Relaxed structures from a DFT study of interstitial H in amorphous In-Ga-Zn oxide (In:Ga:Zn = 2:1:1)

They can include metastable forms and reference structures, such as a clean host or a free molecule. Learned potentials proposed many of the starting structures, and made any amorphous part.

A periodic cell (Ga18HIn36O99Zn18, charge +1), relaxed in HSE06:
172
Lattice="13.0015 0 0 0 13.0015 0 0 0 13.0015" pbc="T T T"
O 0.476 0.468 0.029
O 3.202 1.671 0.01
O 12.111 6.348 0.062
Zn 7.224 2.872 0.171
In 2.712 3.636 0.193
O 0.721 4.167 0.296
Ga 2.143 12.626 0.397
In 9.527 12.655 0.419
O 7.783 6.297 0.485
O 11.223 11.419 0.519
O 6.626 0.987 0.568
In 1.132 6.378 0.592
Ga 7.807 8.142 0.732
O 9.584 8.701 0.662
In 3.812 8.641 0.762
O 4.365 10.642 0.786
O 5.691 4.012 0.867
O 3.144 5.54 0.94
Ga 9.182 5.205 0.955
Zn 4.737 1.343 1.115
O 5.377 7.388 1.078
O 1.848 8.291 1.153
O 11.403 3.55 1.345
O 1.074 11.279 1.369
Ga 10.014 2.415 1.454
O 8.506 3.568 1.628
O 12.107 8.691 1.703
In 12.465 12.702 1.78
Ga 0.767 9.53 1.915
O 3.251 12.991 1.858
O 8.89 11.467 2.027
O 10.545 0.737 2.077
In 10.425 9.956 2.095
O 2.396 3.257 2.313
In 0.193 3.541 2.407
O 10.019 5.933 2.41
O 7.276 8.816 2.406
Zn 6.883 0.71 2.612
O 0.995 5.673 2.685
Zn 7.262 10.695 2.728
O 5.457 2.053 2.835
Ga 2.88 5.033 2.787
In 4.146 11.312 2.779
O 0.364 1.327 2.853
Zn 2.403 1.416 2.945
In 6.141 4.045 2.922
Zn 11.301 7.292 2.887
O 4.111 9.1 3.135
In 5.625 7.607 3.162
O 6.033 12.026 3.254
O 4.62 5.611 3.444
O 11.537 11.384 3.358
O 7.37 5.536 3.707
O 8.306 1.081 3.848
O 10.066 8.671 3.802
O 0.899 9.505 3.77
In 9.685 12.472 3.817
Ga 9.181 5.272 3.892
O 9.942 3.675 4.379
O 3.208 1.105 4.605
Ga 12.75 10.665 4.641
Zn 5.012 1.683 4.744
O 12.885 3.437 4.682
O 2.433 4.687 4.664
In 0.948 6.3 4.709
O 11.913 6.559 4.697
Zn 8.331 9.112 4.654
O 8.258 11.094 4.664
O 3.328 11.32 4.692
In 12.686 1.181 4.859
In 2.76 9.355 4.899
Ga 9.319 2.076 5.041
O 0.617 12.243 5.027
O 10.7 0.822 5.124
O 5.856 3.522 5.081
O 6.603 7.992 5.05
O 2.559 7.362 5.277
Zn 11.433 4.565 5.374
In 4.335 4.906 5.505
Zn 6.714 11.935 5.471
Ga 2.404 12.74 5.506
O 9.385 6.176 5.553
Zn 7.374 6.287 5.588
In 10.681 7.992 5.81
O 5.806 0.475 6.031
O 11.82 9.796 5.971
O 1.201 1.436 6.237
In 1.453 3.54 6.276
O 8.866 8.796 6.566
O 8.608 2.315 6.682
Zn 6.954 3.333 6.672
O 3.528 3.393 6.744
O 3.998 9.065 6.704
O 0.999 5.735 6.805
O 1.523 9.901 6.751
In 5.988 8.751 6.905
O 4.772 6.217 7.039
O 7.396 5.235 7.226
O 6.747 10.68 7.174
O 11.274 4.594 7.311
In 2.87 7.092 7.335
O 2.963 12.577 7.375
In 9.392 5.523 7.827
In 8.96 10.382 7.818
In 12.832 10.38 7.754
In 4.952 0.723 7.859
O 10.772 7.183 7.929
In 3.085 10.511 7.945
O 9.454 12.333 8.097
O 12.665 12.465 8.09
In 1.29 0.87 8.235
In 8.268 1.067 8.342
O 6.397 2.33 8.251
O 0.514 2.913 8.285
In 12.636 6.079 8.304
Ga 3.76 3.63 8.52
O 2.563 5.023 8.817
In 6.131 5.99 8.83
O 6.122 8.03 8.831
O 10.985 10.143 8.755
O 3.446 1.795 8.888
In 11.495 3.243 8.965
Ga 11.067 12.699 8.97
O 6.481 12.793 8.981
O 10.45 1.46 9.077
O 12.975 8.046 9.084
Ga 6.315 10.977 9.099
O 2.941 7.77 9.277
O 4.592 10.409 9.305
O 9.598 4.118 9.437
Ga 11.161 8.415 9.362
O 5.199 4.266 9.464
O 1.519 10.5 9.536
O 7.867 10.033 9.617
O 8.079 6.27 9.748
Zn 1.222 3.848 9.876
O 12.534 4.865 10.034
Ga 6.384 2.896 10.101
Zn 4.651 8.5 10.115
H 1.661 11.238 10.147
O 1.27 1.075 10.319
O 7.969 1.714 10.349
Zn 8.101 8.114 10.395
In 3.186 5.855 10.607
In 1.429 8.604 10.643
Ga 8.702 4.9 10.834
O 10.124 8.031 10.771
O 11.645 12.614 10.797
In 3.27 1.393 10.975
O 5.334 1.692 11.04
Zn 9.824 1.878 10.993
O 5.071 6.532 11.041
O 2.745 3.718 11.096
O 11.774 2.515 11.238
O 5.899 11.398 11.335
Ga 12.803 0.977 11.4
In 6.802 0.277 11.479
O 7.163 4.048 11.463
O 1.685 6.787 11.607
O 3.538 9.208 11.654
O 12.697 9.326 11.673
Zn 7.664 10.443 11.654
Zn 12.024 11.049 11.8
O 8.511 12.097 11.782
O 2.965 12.257 11.765
Ga 4.242 10.929 11.931
O 7.222 8.685 12.078
In 11.928 4.399 12.278
O 9.852 4.872 12.262
In 11.235 8.088 12.563
In 5.826 5.774 12.819
O 9.371 1.678 12.858

A periodic cell (Ga18HIn36O99Zn18, charge +1), relaxed in r2SCAN:
172
Lattice="13.0015 0 0 0 13.0015 0 0 0 13.0015" pbc="T T T"
O 0.493 0.453 0.077
O 12.141 6.275 0.118
Zn 7.354 2.859 0.237
In 2.664 3.645 0.217
O 7.792 6.297 0.369
Ga 2.128 12.567 0.441
In 9.531 12.682 0.463
O 6.668 0.979 0.592
In 1.106 6.538 0.646
O 11.242 11.43 0.556
Ga 7.8 8.132 0.657
O 9.593 8.666 0.656
In 3.858 8.643 0.772
O 4.439 10.651 0.803
O 5.851 3.981 0.943
Ga 9.202 5.265 0.89
O 5.335 7.251 1.015
Zn 4.769 1.419 1.068
O 2.916 5.556 1.083
O 11.719 3.435 1.233
O 1.902 8.342 1.29
Ga 10.17 2.464 1.406
O 1.101 11.289 1.483
O 8.693 3.61 1.628
O 12.134 8.648 1.707
O 3.269 0.042 1.831
In 12.461 12.707 1.849
Ga 0.756 9.545 1.992
O 8.881 11.446 2.034
O 10.562 0.771 2.11
In 10.437 9.934 2.082
O 2.194 3.229 2.277
O 7.261 8.777 2.343
O 10.067 5.931 2.37
Zn 6.874 0.705 2.615
O 0.791 5.601 2.737
Zn 7.232 10.65 2.684
In 0.083 3.468 2.79
In 4.163 11.346 2.769
O 5.413 2.016 2.856
Ga 2.736 5.005 2.865
Zn 11.351 7.26 2.917
O 0.34 1.252 3.048
Zn 2.378 1.394 2.958
In 6.042 4.035 2.988
In 5.619 7.511 3.104
O 4.175 9.096 3.096
O 6.064 12.011 3.274
O 11.537 11.346 3.412
O 4.519 5.554 3.479
O 7.346 5.533 3.653
Ga 9.157 5.215 3.794
O 10.091 8.645 3.804
O 0.857 9.422 3.844
In 9.659 12.429 3.849
O 8.264 1.039 3.894
O 9.987 3.631 4.257
O 3.218 1.087 4.598
Zn 8.311 9.04 4.555
O 3.286 11.316 4.649
O 2.304 4.599 4.699
Ga 12.708 10.586 4.72
O 8.261 11.02 4.66
Zn 5.004 1.686 4.769
In 0.938 6.335 4.793
O 11.907 6.55 4.758
In 2.823 9.317 4.834
O 12.767 3.358 4.909
Ga 9.315 2.08 5.013
O 6.601 7.934 4.972
In 12.655 1.021 5.07
O 5.756 3.551 5.136
O 2.718 7.261 5.114
O 10.646 0.772 5.179
O 0.626 12.112 5.18
Zn 11.307 4.614 5.411
Zn 6.738 11.934 5.427
O 9.383 6.092 5.495
Zn 7.374 6.247 5.546
Ga 2.422 12.734 5.535
In 4.21 4.973 5.585
In 10.635 7.967 5.84
O 5.834 0.469 6.009
O 11.813 9.749 6.088
O 1.278 1.36 6.295
In 1.364 3.514 6.421
O 8.755 8.741 6.529
O 4.126 9.151 6.634
O 8.644 2.419 6.656
Zn 6.932 3.354 6.668
O 3.435 3.438 6.842
In 6.131 8.792 6.838
O 1.606 9.394 6.795
O 1.093 5.82 6.935
O 7.311 5.267 7.203
O 4.577 6.205 7.2
O 6.793 10.751 7.162
O 11.23 4.652 7.322
In 2.792 7.405 7.253
O 2.994 12.498 7.376
In 8.988 10.372 7.75
In 4.992 0.644 7.854
In 9.311 5.545 7.86
O 10.693 7.22 7.94
In 12.955 10.225 7.878
In 3.07 10.455 8.005
O 9.477 12.326 7.983
O 12.674 12.411 8.023
O 6.441 2.281 8.215
In 1.279 0.774 8.311
In 8.322 1.067 8.288
O 0.416 2.834 8.297
In 12.601 6.106 8.352
Ga 3.744 3.541 8.607
In 6.047 6.029 8.844
O 6.261 8.088 8.763
O 10.962 10.19 8.795
O 3.476 1.678 8.929
In 11.39 3.22 8.901
Ga 11.085 12.605 8.931
O 10.442 1.384 9.042
O 6.523 12.788 9.023
O 12.903 8.072 9.124
Ga 6.368 10.968 9.089
O 2.959 7.778 9.286
O 4.645 10.406 9.34
O 9.46 4.024 9.38
O 2.473 4.586 9.392
Ga 11.084 8.443 9.387
O 1.465 10.507 9.387
O 5.238 4.182 9.47
O 7.935 10.062 9.606
O 8.079 6.252 9.724
O 12.336 4.853 9.99
Ga 6.478 2.852 10.063
Zn 0.999 3.594 10.128
Zn 4.749 8.532 10.101
O 8.011 1.693 10.342
Zn 8.016 8.115 10.312
O 1.303 1.293 10.394
In 1.444 8.811 10.617
In 3.14 6.077 10.651
Ga 8.71 4.889 10.821
O 10.074 7.999 10.799
O 11.699 12.614 10.777
O 5.179 6.682 10.853
In 3.369 1.088 10.971
O 5.37 1.694 11.036
Zn 9.847 1.798 10.982
H 4.501 4.011 11.149
O 11.715 2.458 11.225
Ga 12.816 0.984 11.446
O 5.968 11.404 11.369
In 6.857 0.277 11.488
O 7.173 4.037 11.477
Zn 7.781 10.459 11.632
O 1.672 7.021 11.682
O 3.588 9.211 11.671
O 12.682 9.345 11.743
Zn 12.017 11.064 11.798
O 8.61 12.12 11.756
O 2.998 12.196 11.836
O 4.056 4.499 11.865
Ga 4.324 10.896 11.944
O 7.208 8.735 12.031
O 1.025 3.98 12.071
In 11.982 4.392 12.181
O 9.905 4.879 12.22
In 11.246 8.04 12.551
In 5.82 5.659 12.677
O 3.253 1.73 12.924
O 9.384 1.712 12.871

A periodic cell (Ga18HIn36O99Zn18, charge +1), relaxed in HSE06:
172
Lattice="13.0015 0 0 0 13.0015 0 0 0 13.0015" pbc="T T T"
O 0.492 0.441 0.067
O 12.17 6.281 0.094
In 2.652 3.662 0.215
Zn 7.317 2.896 0.253
O 7.789 6.3 0.39
Ga 2.119 12.55 0.442
In 9.565 12.649 0.446
O 6.66 1.018 0.59
In 1.114 6.552 0.648
O 11.264 11.413 0.552
Ga 7.835 8.134 0.673
O 9.626 8.642 0.675
In 3.843 8.652 0.751
O 4.376 10.656 0.808
Ga 9.197 5.254 0.892
O 5.859 4.04 0.972
O 5.294 7.261 1.036
Zn 4.756 1.423 1.077
O 2.894 5.552 1.093
O 11.729 3.432 1.23
O 1.904 8.349 1.291
Ga 10.192 2.439 1.366
O 1.089 11.288 1.473
O 8.719 3.579 1.581
O 12.146 8.643 1.718
O 3.259 0.048 1.821
In 12.464 12.705 1.842
Ga 0.759 9.546 1.997
O 8.914 11.432 2.019
O 10.577 0.756 2.097
In 10.459 9.926 2.087
O 2.186 3.238 2.274
O 7.249 8.784 2.333
O 10.061 5.91 2.376
Zn 6.864 0.724 2.619
Zn 7.257 10.665 2.683
In 0.088 3.475 2.781
O 0.792 5.601 2.751
In 4.155 11.352 2.77
O 5.407 2.039 2.86
Ga 2.728 5.011 2.872
Zn 11.335 7.254 2.925
O 0.328 1.257 3.036
Zn 2.364 1.396 2.952
In 6.008 4.058 3.012
In 5.601 7.554 3.108
O 4.167 9.115 3.117
O 6.053 12.015 3.238
O 11.539 11.349 3.406
O 4.508 5.578 3.498
O 7.358 5.492 3.677
Ga 9.164 5.207 3.809
O 10.101 8.65 3.806
O 0.866 9.461 3.841
In 9.668 12.433 3.822
O 8.28 1.029 3.874
O 9.973 3.626 4.289
O 3.181 1.1 4.606
Zn 8.334 9.061 4.587
O 8.25 11.038 4.62
O 3.269 11.326 4.636
O 2.309 4.606 4.706
Ga 12.709 10.604 4.72
Zn 4.973 1.69 4.769
In 0.934 6.31 4.806
O 11.915 6.553 4.769
In 2.806 9.334 4.839
O 12.777 3.369 4.892
In 12.657 1.037 5.047
Ga 9.315 2.06 5.011
O 6.609 7.94 4.978
O 2.668 7.29 5.133
O 10.656 0.766 5.158
O 5.728 3.555 5.152
O 0.615 12.134 5.18
Zn 11.308 4.609 5.42
Zn 6.73 11.934 5.42
O 9.394 6.101 5.496
Zn 7.391 6.25 5.545
Ga 2.41 12.735 5.537
In 4.197 4.967 5.598
In 10.659 7.969 5.842
O 5.786 0.449 6.001
O 11.837 9.744 6.082
O 1.244 1.376 6.305
In 1.356 3.513 6.428
O 8.815 8.764 6.527
O 8.609 2.355 6.644
O 4.104 9.165 6.63
Zn 6.931 3.351 6.674
In 6.088 8.78 6.825
O 1.605 9.422 6.806
O 3.411 3.461 6.866
O 1.084 5.798 6.938
O 6.81 10.713 7.13
O 7.331 5.264 7.208
O 4.58 6.219 7.179
In 2.796 7.417 7.248
O 11.22 4.635 7.329
O 2.968 12.504 7.378
In 9.006 10.356 7.779
In 4.993 0.654 7.855
In 9.318 5.543 7.869
O 10.703 7.197 7.939
In 12.952 10.23 7.878
In 3.054 10.469 8.01
O 9.478 12.308 8.026
O 12.681 12.404 8.048
O 6.434 2.275 8.22
In 1.27 0.783 8.306
In 8.312 1.047 8.294
O 0.415 2.84 8.308
In 12.597 6.084 8.343
Ga 3.75 3.536 8.623
O 6.242 8.071 8.73
In 6.057 6.026 8.838
O 10.975 10.148 8.785
O 3.49 1.675 8.935
In 11.395 3.223 8.913
Ga 11.093 12.626 8.934
O 10.444 1.394 9.026
Ga 6.37 10.958 9.029
O 6.525 12.77 8.972
O 12.91 8.029 9.126
O 2.956 7.759 9.275
O 4.655 10.405 9.302
O 9.471 4.034 9.385
O 2.498 4.575 9.433
Ga 11.103 8.414 9.384
O 1.458 10.472 9.391
O 5.252 4.186 9.465
O 7.912 10.045 9.597
O 8.079 6.247 9.729
O 12.336 4.857 9.987
Ga 6.476 2.841 10.064
Zn 0.994 3.611 10.132
Zn 4.745 8.533 10.081
O 8.005 1.671 10.333
Zn 8.051 8.1 10.349
O 1.312 1.268 10.383
In 1.431 8.779 10.597
In 3.164 6.082 10.652
Ga 8.71 4.882 10.824
O 10.096 7.991 10.8
O 11.7 12.618 10.777
O 5.191 6.682 10.854
In 3.367 1.095 10.976
O 5.371 1.674 11.02
Zn 9.854 1.781 10.965
O 11.731 2.464 11.206
H 4.514 4.027 11.184
Ga 12.825 0.988 11.438
O 5.939 11.439 11.382
In 6.86 0.289 11.52
O 7.182 4.02 11.476
Zn 7.719 10.467 11.608
O 1.72 7.032 11.697
O 3.61 9.22 11.66
O 12.679 9.329 11.724
Zn 12.037 11.06 11.792
O 8.578 12.111 11.783
O 2.994 12.213 11.84
O 4.069 4.521 11.888
Ga 4.309 10.909 11.95
O 1.013 3.969 12.079
O 7.238 8.726 12.051
In 11.982 4.394 12.179
O 9.909 4.898 12.22
In 11.259 8.034 12.549
In 5.815 5.696 12.699
O 9.45 1.653 12.847
O 3.269 1.769 12.911

A periodic cell (Ga18HIn36O99Zn18, charge +1), relaxed in r2SCAN:
172
Lattice="13.0015 0 0 0 13.0015 0 0 0 13.0015" pbc="T T T"
O 0.464 0.449 0.017
O 3.178 1.616 0.06
O 12.123 6.353 0.097
Zn 7.283 2.821 0.162
In 2.737 3.615 0.214
O 0.748 4.186 0.31
H 5.449 11.087 0.28
Ga 2.149 12.644 0.363
O 7.707 6.259 0.485
O 11.169 11.429 0.545
In 9.438 12.659 0.506
O 6.671 0.926 0.627
In 1.177 6.439 0.586
Ga 7.763 8.107 0.701
O 9.544 8.687 0.652
In 3.921 8.866 0.801
O 5.671 3.906 0.868
Ga 9.145 5.215 0.946
O 3.226 5.536 0.896
Zn 4.79 1.343 1.102
O 5.389 7.461 1.061
O 1.945 8.366 1.139
O 5.222 10.623 1.144
O 11.408 3.539 1.347
O 1.103 11.278 1.351
Ga 10.009 2.42 1.526
O 8.482 3.585 1.688
O 12.114 8.69 1.686
In 12.457 12.675 1.805
O 3.335 12.884 1.815
Ga 0.776 9.53 1.913
O 10.524 0.725 2.133
In 10.4 9.948 2.1
O 8.789 11.437 2.134
O 2.443 3.247 2.331
Zn 7 10.649 2.267
In 0.216 3.544 2.398
O 10.018 5.939 2.382
O 7.331 8.766 2.45
Zn 6.942 0.678 2.674
O 1.068 5.708 2.658
O 0.413 1.33 2.815
Ga 2.921 5.036 2.779
Zn 2.443 1.381 2.905
O 5.49 1.992 2.862
In 6.208 3.989 2.92
Zn 11.311 7.287 2.852
In 4.229 11.441 3.022
O 4.099 9.193 3.102
In 5.608 7.601 3.151
O 4.652 5.602 3.414
O 11.549 11.346 3.392
O 6.203 11.965 3.467
O 7.382 5.539 3.7
O 10.04 8.651 3.789
O 0.886 9.456 3.772
O 8.32 1.043 3.95
Ga 9.192 5.228 3.852
In 9.71 12.414 3.944
O 9.999 3.636 4.3
O 3.323 0.942 4.497
Zn 8.279 9.179 4.559
O 12.912 3.437 4.675
O 2.45 4.689 4.666
In 0.978 6.346 4.689
O 11.928 6.544 4.653
Ga 12.79 10.626 4.736
In 12.725 1.183 4.842
Zn 5.049 1.686 4.791
In 2.737 9.343 4.917
O 3.427 11.286 4.895
O 0.662 12.252 4.905
O 6.536 7.991 5.021
Ga 9.364 2.085 5.077
O 5.874 3.519 5.08
O 10.747 0.838 5.188
O 2.673 7.323 5.241
O 8.54 11.116 5.16
Zn 11.443 4.575 5.346
Zn 6.777 11.95 5.445
In 4.369 4.949 5.495
O 9.418 6.098 5.528
Ga 2.401 12.741 5.544
Zn 7.428 6.34 5.564
In 10.64 7.967 5.781
O 11.755 9.786 6.023
O 5.885 0.504 6.085
O 1.31 1.398 6.193
In 1.474 3.546 6.269
O 8.739 8.654 6.517
O 1.431 10.045 6.542
O 8.671 2.431 6.715
Zn 6.952 3.342 6.68
O 3.577 3.396 6.721
O 1.006 5.808 6.805
O 3.891 9.03 6.848
In 5.895 8.63 6.902
O 4.798 6.281 7.051
O 6.603 10.619 7.094
O 7.358 5.263 7.199
O 11.279 4.577 7.289
In 2.835 7.054 7.373
O 2.962 12.588 7.425
In 8.963 10.438 7.488
In 9.367 5.485 7.795
In 4.948 0.692 7.886
O 10.711 7.161 7.899
In 12.856 10.316 7.86
In 2.947 10.51 7.973
O 12.623 12.473 8.044
O 9.394 12.345 8.075
In 1.253 0.835 8.239
O 0.482 2.898 8.18
In 8.293 1.113 8.348
O 6.425 2.313 8.271
In 12.601 6.052 8.314
Ga 3.771 3.621 8.507
O 10.894 10.165 8.708
O 2.525 4.969 8.801
O 3.446 1.8 8.896
In 6.12 5.996 8.854
O 6.07 8.073 8.914
Ga 6.358 10.928 8.927
In 11.466 3.213 8.951
Ga 11.029 12.645 8.956
O 10.43 1.43 9.099
O 12.877 8.025 9.06
O 6.429 12.748 9.104
O 2.959 7.729 9.339
Ga 11.043 8.425 9.306
O 9.574 4.113 9.434
O 1.426 10.406 9.397
O 4.558 10.588 9.409
O 5.198 4.256 9.465
O 7.872 10.062 9.544
O 8.052 6.276 9.743
Zn 1.207 3.682 9.873
O 12.556 4.794 10.039
Ga 6.395 2.905 10.127
O 1.204 1.341 10.319
Zn 8.064 8.15 10.32
Zn 4.665 8.357 10.274
O 7.972 1.706 10.381
In 3.087 5.837 10.613
In 1.339 8.666 10.568
Ga 8.689 4.918 10.838
O 10.067 8.009 10.753
O 11.635 12.612 10.787
In 3.259 1.444 10.985
Zn 9.808 1.858 11.046
O 5.332 1.726 11.098
O 2.754 3.71 11.116
O 5.005 6.49 11.081
Ga 4.109 11.017 11.193
O 11.701 2.505 11.285
Ga 12.767 0.983 11.406
In 6.782 0.257 11.469
O 7.167 4.041 11.484
O 1.623 6.862 11.593
Zn 7.644 10.442 11.587
O 3.617 9.316 11.725
O 12.648 9.341 11.696
O 2.95 12.328 11.693
Zn 12.001 11.066 11.814
O 5.798 11.435 11.765
O 8.505 12.08 11.802
O 7.184 8.688 12.037
In 11.934 4.407 12.289
O 9.846 4.9 12.265
In 11.203 8.073 12.543
O 9.301 1.709 12.924
In 5.691 5.73 12.899

A periodic cell (Ga18HIn36O99Zn18, charge +1), relaxed in HSE06:
172
Lattice="13.0015 0 0 0 13.0015 0 0 0 13.0015" pbc="T T T"
O 0.471 0.446 0.01
O 3.187 1.631 0.053
O 12.145 6.359 0.075
Zn 7.265 2.856 0.173
In 2.702 3.61 0.212
O 0.738 4.2 0.312
H 5.43 11.087 0.286
Ga 2.151 12.638 0.358
O 7.691 6.265 0.513
O 11.191 11.418 0.542
In 9.47 12.632 0.498
O 6.664 0.962 0.623
In 1.184 6.444 0.59
Ga 7.808 8.106 0.723
O 9.586 8.66 0.674
In 3.912 8.883 0.793
O 5.694 3.952 0.899
Ga 9.132 5.211 0.945
O 3.22 5.511 0.897
Zn 4.784 1.35 1.11
O 5.333 7.468 1.106
O 1.953 8.372 1.144
O 5.203 10.626 1.142
O 11.426 3.525 1.341
O 1.1 11.28 1.335
Ga 10.032 2.4 1.484
O 8.518 3.561 1.65
O 12.129 8.689 1.695
In 12.464 12.677 1.797
O 3.33 12.884 1.813
Ga 0.783 9.536 1.913
O 10.54 0.713 2.114
In 10.426 9.945 2.102
O 8.811 11.422 2.119
O 2.427 3.251 2.329
Zn 7.009 10.659 2.266
In 0.218 3.548 2.396
O 10.017 5.921 2.382
O 7.319 8.772 2.442
Zn 6.939 0.7 2.675
O 1.077 5.714 2.659
O 0.4 1.334 2.807
Ga 2.918 5.037 2.776
Zn 2.426 1.378 2.904
O 5.484 2.007 2.869
In 6.172 4.005 2.947
Zn 11.297 7.285 2.855
In 4.226 11.445 3.02
O 4.092 9.215 3.124
In 5.588 7.647 3.17
O 4.643 5.621 3.432
O 11.551 11.352 3.383
O 6.192 11.975 3.445
O 7.397 5.491 3.717
O 10.05 8.658 3.787
O 0.902 9.501 3.763
O 8.343 1.043 3.92
Ga 9.203 5.216 3.858
In 9.714 12.415 3.925
O 9.998 3.635 4.336
O 3.282 0.969 4.513
Zn 8.308 9.208 4.591
O 12.924 3.444 4.663
O 2.453 4.699 4.665
In 0.977 6.32 4.696
O 11.939 6.547 4.66
Ga 12.796 10.648 4.726
In 12.725 1.196 4.828
Zn 5.023 1.681 4.793
In 2.715 9.37 4.932
O 3.416 11.304 4.88
O 0.653 12.278 4.895
O 6.534 7.993 5.038
Ga 9.369 2.068 5.072
O 5.848 3.52 5.096
O 8.533 11.144 5.136
O 10.757 0.834 5.163
Zn 11.453 4.57 5.349
O 2.599 7.364 5.287
Zn 6.772 11.955 5.439
In 4.355 4.94 5.501
O 9.426 6.111 5.521
Ga 2.387 12.743 5.547
Zn 7.44 6.341 5.551
In 10.661 7.973 5.775
O 11.789 9.774 6.006
O 5.846 0.488 6.083
O 1.276 1.413 6.203
In 1.47 3.542 6.274
O 8.794 8.683 6.514
O 1.429 10.131 6.532
O 8.641 2.365 6.7
Zn 6.957 3.335 6.682
O 3.552 3.415 6.734
O 1.007 5.762 6.808
In 5.843 8.628 6.897
O 3.857 9.047 6.858
O 4.784 6.279 7.031
O 6.608 10.584 7.086
O 7.378 5.264 7.196
O 11.275 4.559 7.289
In 2.831 7.041 7.382
O 2.945 12.607 7.429
In 8.966 10.42 7.545
In 9.38 5.484 7.78
In 12.847 10.34 7.839
In 4.949 0.698 7.891
O 10.721 7.139 7.888
In 2.929 10.534 7.977
O 9.402 12.327 8.108
O 12.623 12.479 8.057
In 1.244 0.846 8.236
O 0.475 2.894 8.195
In 8.277 1.083 8.348
O 6.424 2.306 8.271
In 12.6 6.021 8.301
Ga 3.779 3.626 8.516
O 10.907 10.12 8.689
O 2.539 4.97 8.823
In 6.137 5.992 8.83
O 3.466 1.809 8.903
O 6.021 8.05 8.89
Ga 6.343 10.924 8.905
In 11.466 3.221 8.963
Ga 11.037 12.676 8.959
O 10.43 1.445 9.089
O 12.88 7.967 9.057
O 6.437 12.739 9.058
O 2.944 7.707 9.338
Ga 11.063 8.392 9.293
O 9.586 4.139 9.423
O 5.223 4.263 9.447
O 1.403 10.364 9.375
O 4.544 10.621 9.396
O 7.841 10.041 9.542
O 8.034 6.275 9.759
Zn 1.208 3.69 9.868
O 12.556 4.795 10.033
Ga 6.4 2.891 10.12
O 1.222 1.312 10.313
Zn 4.647 8.326 10.281
O 7.973 1.674 10.366
Zn 8.098 8.131 10.372
In 1.311 8.632 10.539
In 3.085 5.828 10.628
Ga 8.69 4.912 10.833
O 10.093 8 10.75
O 11.643 12.621 10.784
In 3.265 1.447 10.986
Zn 9.815 1.831 11.033
O 5.337 1.707 11.078
O 2.746 3.707 11.123
O 4.982 6.474 11.127
Ga 4.118 11.025 11.186
O 11.72 2.514 11.278
Ga 12.78 0.99 11.4
In 6.796 0.27 11.501
O 7.194 4.002 11.467
O 1.652 6.876 11.611
Zn 7.604 10.449 11.567
O 3.655 9.327 11.727
O 12.643 9.332 11.673
O 2.963 12.332 11.699
Zn 12.018 11.067 11.808
O 5.796 11.457 11.763
O 8.489 12.073 11.828
O 7.221 8.688 12.07
In 11.927 4.411 12.297
O 9.846 4.924 12.264
In 11.22 8.068 12.536
O 9.349 1.657 12.903
In 5.656 5.77 12.954
